Relaxed crystal structures

Er3Ni4Ge4 (Immm), relaxed in r2SCAN:
{"group": "Immm", "cell": {"a": 4.028, "b": 6.65, "c": 13.317}, "sites": [["Er", "2a", 0, 0, 0], ["Er", "4j", 0.5, 0, 0.3706], ["Ni", "8l", 0, 0.3045, 0.3219], ["Ge", "4h", 0, 0.1939, 0.5], ["Ge", "4i", 0, 0, 0.2177]]}

Cs2MgGe4 (Cmcm), relaxed in r2SCAN:
{"group": "Cmcm", "cell": {"a": 8.057, "b": 13.118, "c": 9.734}, "sites": [["Cs", "4a", 0, 0, 0], ["Cs", "4c", 0, 0.2578, 0.25], ["Mg", "4b", 0, 0.5, 0], ["Ge", "8f", 0, 0.3131, 0.6247], ["Ge", "8g", 0.1644, 0.5425, 0.25]]}

Cs2CdGe4 (Fddd), relaxed in r2SCAN:
{"group": "Fddd", "origin": 1, "cell": {"a": 6.076, "b": 14.715, "c": 24.064}, "sites": [["Cd", "8a", 0, 0, 0], ["Cs", "16g", 0, 0, 0.1696], ["Ge", "32h", 0.3754, 0.067, 0.9581]]}

Cs2CdGe4 (Pmmn), no spin, relaxed in r2SCAN:
{"group": "Pmmn", "origin": 2, "cell": {"a": 7.096, "b": 12.085, "c": 6.04}, "sites": [["Cd", "2a", 0.25, 0.25, 0.4897], ["Cs", "4e", 0.25, 0.5709, 0.3193], ["Ge", "4f", 0.4531, 0.25, 0.1154], ["Ge", "4e", 0.25, 0.3656, 0.8691]]}

K3LiGe2Si2 (Pnma), relaxed in r2SCAN:
{"group": "Pnma", "cell": {"a": 7.665, "b": 9.753, "c": 12.357}, "sites": [["Li", "4a", 0, 0, 0], ["K", "4c", 0.6558, 0.25, 0.8982], ["K", "8d", 0.1596, 0.056, 0.3058], ["Si", "4c", 0.0131, 0.25, 0.0827], ["Si", "4c", 0.1375, 0.25, 0.9015], ["Ge", "8d", 0.2912, 0.1217, 0.049]]}

KNa2LiGe2Si2 (Pnma), relaxed in r2SCAN:
{"group": "Pnma", "cell": {"a": 7.297, "b": 9.35, "c": 11.651}, "sites": [["Li", "4a", 0, 0, 0], ["K", "4c", 0.6549, 0.25, 0.888], ["Na", "8d", 0.1816, 0.0627, 0.3141], ["Si", "4c", 0.0176, 0.25, 0.1017], ["Si", "4c", 0.1535, 0.25, 0.9096], ["Ge", "8d", 0.3102, 0.116, 0.0669]]}

RbK2LiGe2Si2 (Pnma), relaxed in r2SCAN:
{"group": "Pnma", "cell": {"a": 7.775, "b": 9.791, "c": 12.536}, "sites": [["Li", "4a", 0, 0, 0], ["Rb", "4c", 0.6517, 0.25, 0.8938], ["K", "8d", 0.1632, 0.0581, 0.3092], ["Si", "4c", 0.0139, 0.25, 0.0859], ["Si", "4c", 0.1392, 0.25, 0.9078], ["Ge", "8d", 0.2882, 0.1221, 0.0539]]}

RbK2LiGe2Si2 (Pmmn), relaxed in r2SCAN:
{"group": "Pmmn", "origin": 2, "cell": {"a": 6.874, "b": 11.291, "c": 6.244}, "sites": [["Li", "2a", 0.25, 0.25, 0.3008], ["Rb", "2b", 0.25, 0.75, 0.5812], ["K", "4e", 0.25, 0.521, 0.1516], ["Si", "4f", 0.4281, 0.25, 0.9323], ["Ge", "4e", 0.25, 0.3677, 0.6647]]}
